Relaxed surfaces of LiNi4O5 (C2/m)

Miller indices refer to the conventional cell with roughly a = 9.7 Å, b = 2.9 Å, c = 7.1 Å, beta = 119.5°. A slab's termination, or an adsorbate's site, needn't be the most stable one. Unless it was free, the lattice is the bulk crystal's, which may come from another functional.

A (31-2) slab (10 Li, 40 Ni and 50 O atoms), relaxed in r2SCAN:
100
Lattice="6.4982 0 0 -0.0782 13.086 0 0 0 22.428" pbc="T T F"
O 2.503 5.202 7.044
O 2.464 11.745 7.044
Ni 2.05 0.623 7.141
O 3.886 1.413 7.108
Ni 5.859 1.92 7.14
O 1.308 2.612 7.129
Ni 3.256 3.352 7.125
Ni 0.66 4.585 7.143
Ni 2.011 7.166 7.141
O 3.847 7.956 7.108
Ni 5.819 8.463 7.14
O 1.269 9.155 7.129
Ni 3.217 9.895 7.125
Ni 0.621 11.128 7.143
Li 4.491 5.897 7.163
Li 4.452 12.44 7.163
O 0.101 0.017 7.27
O 5.247 3.87 7.253
O 0.062 6.56 7.27
O 5.208 10.413 7.253
Ni 3.928 1.293 9.132
O 0.534 4.507 9.15
Li 2.591 5.231 9.101
Ni 3.889 7.836 9.132
O 0.495 11.05 9.15
Li 2.552 11.774 9.101
O 1.885 0.671 9.18
O 5.873 1.968 9.164
Ni 1.309 2.654 9.163
O 3.337 3.283 9.163
Ni 5.196 3.949 9.155
O 4.678 5.969 9.177
Ni 0.012 6.523 9.17
O 1.846 7.214 9.18
O 5.833 8.511 9.164
Ni 1.27 9.197 9.163
O 3.298 9.826 9.163
Ni 5.156 10.492 9.155
O 4.638 12.512 9.177
Ni -0.027 13.066 9.17
O 5.167 3.921 11.049
O 5.128 10.464 11.049
O 0.01 0.057 11.118
O -0.029 6.6 11.118
Ni 1.981 0.615 11.217
O 3.92 1.314 11.214
Ni 5.859 2.013 11.211
Ni 3.246 3.299 11.219
Li 0.651 4.586 11.214
Ni 4.554 5.872 11.209
Ni 1.941 7.158 11.217
O 3.881 7.857 11.214
Ni 5.82 8.556 11.211
Ni 3.207 9.842 11.219
Li 0.612 11.129 11.214
Ni 4.515 12.415 11.209
O 1.332 2.571 11.309
O 1.293 9.114 11.309
O 2.633 5.25 11.379
O 2.594 11.793 11.379
O 5.955 1.958 13.248
O 5.916 8.501 13.248
O 1.967 0.661 13.263
Ni 3.912 1.335 13.296
Ni 1.291 2.648 13.258
O 3.123 3.202 13.251
Li 5.21 3.94 13.327
O 0.768 4.665 13.278
Ni 2.605 5.222 13.273
O 4.464 5.888 13.265
Ni -0.007 6.517 13.265
O 1.928 7.204 13.263
Ni 3.873 7.878 13.296
Ni 1.252 9.191 13.258
O 3.084 9.745 13.251
Li 5.171 10.483 13.327
O 0.729 11.208 13.278
Ni 2.566 11.765 13.273
O 4.425 12.431 13.265
Ni -0.046 13.06 13.265
O 1.241 2.611 15.158
O 2.554 5.301 15.175
O 1.202 9.154 15.158
O 2.515 11.844 15.175
O 0.034 0.016 15.299
Ni 1.981 0.708 15.288
O 3.954 1.215 15.32
Ni 5.79 2.005 15.287
Li 3.31 3.274 15.265
Ni 0.642 4.586 15.285
Ni 4.544 5.819 15.303
O -0.005 6.559 15.299
Ni 1.942 7.251 15.288
O 3.915 7.758 15.32
Ni 5.751 8.548 15.287
Li 3.271 9.817 15.265
Ni 0.603 11.129 15.285
Ni 4.505 12.362 15.303
O 5.298 3.969 15.384
O 5.259 10.512 15.384

A (101) slab (12 Li, 48 Ni and 60 O atoms), relaxed in r2SCAN:
120
Lattice="2.896 0 0 0 29.0973 0 0 0 24.5261" pbc="T T F"
O 1.448 10.244 7.021
O 1.448 24.793 7.021
Li 0 0.035 7.13
O 1.448 1.602 7.117
Ni 0 2.913 7.11
O 1.448 4.351 7.119
Ni 0 5.844 7.117
O 1.448 7.303 7.083
Ni 0 11.546 7.137
O 1.448 12.794 7.1
Li 0 14.584 7.13
O 1.448 16.151 7.117
Ni 0 17.462 7.11
O 1.448 18.899 7.119
Ni 0 20.393 7.117
O 1.448 21.851 7.083
Ni 0 26.095 7.137
O 1.448 27.343 7.1
Ni 0 8.729 7.195
Ni 0 23.278 7.195
Ni 1.448 1.436 9.091
O 0 5.862 9.131
Ni 1.448 13.054 9.11
Ni 1.448 15.984 9.091
O 0 20.411 9.131
Ni 1.448 27.602 9.11
O 0 2.93 9.154
Ni 1.448 4.391 9.212
Ni 1.448 7.277 9.206
O 0 8.638 9.167
Li 1.448 10.184 9.2
O 0 11.658 9.181
O 0 14.528 9.16
O 0 17.478 9.154
Ni 1.448 18.94 9.212
Ni 1.448 21.826 9.206
O 0 23.187 9.167
Li 1.448 24.733 9.2
O 0 26.207 9.181
O 0 29.077 9.16
O 1.448 1.49 11.132
O 1.448 16.038 11.132
Ni 0 0.007 11.239
O 1.448 4.26 11.218
Li 0 5.821 11.246
Ni 0 8.732 11.225
Ni 0 11.616 11.176
O 1.448 13.082 11.196
Ni 0 14.555 11.239
O 1.448 18.809 11.218
Li 0 20.369 11.246
Ni 0 23.28 11.225
Ni 0 26.164 11.176
O 1.448 27.631 11.196
Ni 0 2.902 11.253
O 1.448 7.384 11.28
O 1.448 10.13 11.304
Ni 0 17.45 11.253
O 1.448 21.932 11.28
O 1.448 24.679 11.304
O 0 11.683 13.222
O 0 14.43 13.246
O 0 26.232 13.222
O 0 28.978 13.246
Li 1.448 1.444 13.28
O 0 3.004 13.308
Ni 1.448 4.363 13.273
Ni 1.448 7.258 13.287
O 0 8.731 13.33
Ni 1.448 13.082 13.301
Li 1.448 15.993 13.28
O 0 17.553 13.308
Ni 1.448 18.912 13.273
Ni 1.448 21.807 13.287
O 0 23.28 13.33
Ni 1.448 27.63 13.301
O 0 5.775 13.394
Ni 1.448 10.198 13.351
O 0 20.324 13.394
Ni 1.448 24.746 13.351
Ni 0 2.874 15.314
O 1.448 10.155 15.345
Li 0 11.629 15.326
Ni 0 14.536 15.32
Ni 0 17.422 15.314
O 1.448 24.704 15.345
Li 0 26.178 15.326
Ni 0 29.085 15.32
O 1.448 1.403 15.395
O 1.448 4.335 15.372
Ni 0 5.829 15.435
O 1.448 7.285 15.366
Ni 0 8.76 15.416
O 1.448 13.176 15.36
O 1.448 15.951 15.395
O 1.448 18.884 15.372
Ni 0 20.378 15.435
O 1.448 21.834 15.366
Ni 0 23.308 15.416
O 1.448 27.724 15.36
Ni 1.448 13.084 17.331
Ni 1.448 27.633 17.331
Ni 1.448 1.421 17.409
O 0 2.914 17.407
Ni 1.448 4.352 17.416
O 0 5.662 17.409
Li 1.448 7.229 17.396
O 0 9.019 17.426
Ni 1.448 10.267 17.389
O 0 14.511 17.443
Ni 1.448 15.969 17.409
O 0 17.463 17.407
Ni 1.448 18.9 17.416
O 0 20.211 17.409
Li 1.448 21.778 17.396
O 0 23.568 17.426
Ni 1.448 24.816 17.389
O 0 29.059 17.443
O 0 11.569 17.505
O 0 26.118 17.505

A (001) slab (4 Li, 16 Ni and 20 O atoms, net moment 0.2 μB), relaxed in r2SCAN:
40
Lattice="5.0452 0 0 1.6623 5.5483 0 0 0 26.5311" pbc="T T F"
Li 5.295 4.44 7.251
O 1.011 2.825 7.76
O 1.769 5.382 7.756
Ni 1.571 1.042 8.281
Ni 2.488 3.768 8.332
O 4.086 4.774 8.795
O 3.235 2.093 8.975
Ni 4.169 0.269 9.451
Ni 5.007 3.021 9.461
O 0.792 1.258 10.164
O 1.633 4.055 10.178
Ni 2.461 2.285 10.836
Ni 3.293 5.054 10.813
O 3.346 0.447 11.37
O 4.241 3.333 11.353
Ni 4.968 1.538 12.04
Ni 5.795 4.306 12.037
O 1.55 2.638 12.581
O 2.309 5.271 12.587
Li 2.451 0.777 13.266
Li 3.282 3.551 13.266
O 4.255 1.832 13.944
O 5.014 4.465 13.95
Ni 4.979 0.017 14.491
Ni 5.814 2.797 14.494
O 1.555 1.107 15.161
O 2.323 3.77 15.178
Ni 3.271 2.048 15.718
Ni 4.103 4.817 15.695
O 4.11 0.297 16.367
O 4.931 3.048 16.353
Ni 0.733 1.285 17.08
Ni 1.557 4.082 17.071
O 3.33 5.01 17.556
O 2.478 2.329 17.736
Ni 3.331 0.513 18.25
Ni 4.077 3.335 18.199
O 4.795 1.721 18.775
O 5.553 4.277 18.771
Li 1.269 2.663 19.28

A (201) slab (8 Li, 32 Ni and 40 O atoms), relaxed in r2SCAN:
80
Lattice="2.896 0 0 0 20.7814 0 0 0 25.6611" pbc="T T F"
Li 0 20.223 7.233
O 1.448 19.04 7.351
O 0 8.681 7.595
Ni 1.448 7.475 7.742
Ni 0 17.751 7.699
O 0 6.191 7.813
O 1.448 16.42 7.85
Ni 1.448 4.734 8.283
Ni 0 15.053 8.33
O 0 3.336 8.438
O 1.448 13.625 8.512
Ni 1.448 1.902 8.754
Ni 0 12.214 8.798
O 0 0.468 8.879
O 1.448 10.805 9.116
Ni 0 9.348 9.319
Ni 1.448 19.709 9.301
O 0 18.353 9.646
O 1.448 8.031 9.693
Li 0 6.493 10.01
Li 1.448 16.908 9.972
O 1.448 5.063 10.234
O 0 15.377 10.275
Ni 0 3.693 10.53
Ni 1.448 14.058 10.578
O 1.448 2.248 10.728
O 0 12.659 10.782
Ni 0 0.843 11.062
Ni 1.448 11.245 11.126
O 0 9.762 11.212
O 1.448 20.175 11.304
Ni 0 18.717 11.611
Ni 1.448 8.339 11.651
O 0 6.914 12.043
O 1.448 17.275 12.065
Ni 1.448 5.505 12.208
Ni 0 15.901 12.271
O 0 4.2 12.552
O 1.448 14.604 12.589
Li 1.448 2.666 12.788
Li 0 13.043 12.874
O 0 1.104 13.072
O 1.448 11.508 13.109
Ni 1.448 20.589 13.39
Ni 0 10.203 13.452
O 1.448 8.795 13.617
O 0 19.214 13.597
Ni 0 7.37 14.01
Ni 1.448 17.772 14.05
O 0 16.315 14.358
Ni 0 4.464 14.535
O 1.448 5.947 14.45
Ni 1.448 14.865 14.6
O 1.448 3.05 14.879
O 0 13.46 14.934
Ni 0 1.65 15.083
Ni 1.448 12.015 15.132
O 1.448 0.332 15.386
O 0 10.645 15.427
Li 1.448 9.215 15.651
Li 0 19.581 15.69
O 0 7.678 15.968
O 1.448 18.137 16.016
Ni 1.448 6.361 16.342
Ni 0 16.78 16.361
O 0 4.903 16.546
O 1.448 15.241 16.782
Ni 1.448 3.495 16.863
Ni 0 13.806 16.908
O 0 2.084 17.149
O 1.448 12.372 17.223
Ni 1.448 0.655 17.332
Ni 0 10.974 17.378
O 1.448 9.517 17.849
O 0 20.07 17.811
Ni 0 8.233 17.919
Ni 1.448 18.739 17.962
O 1.448 7.027 18.067
O 0 17.45 18.31
Li 1.448 16.267 18.428
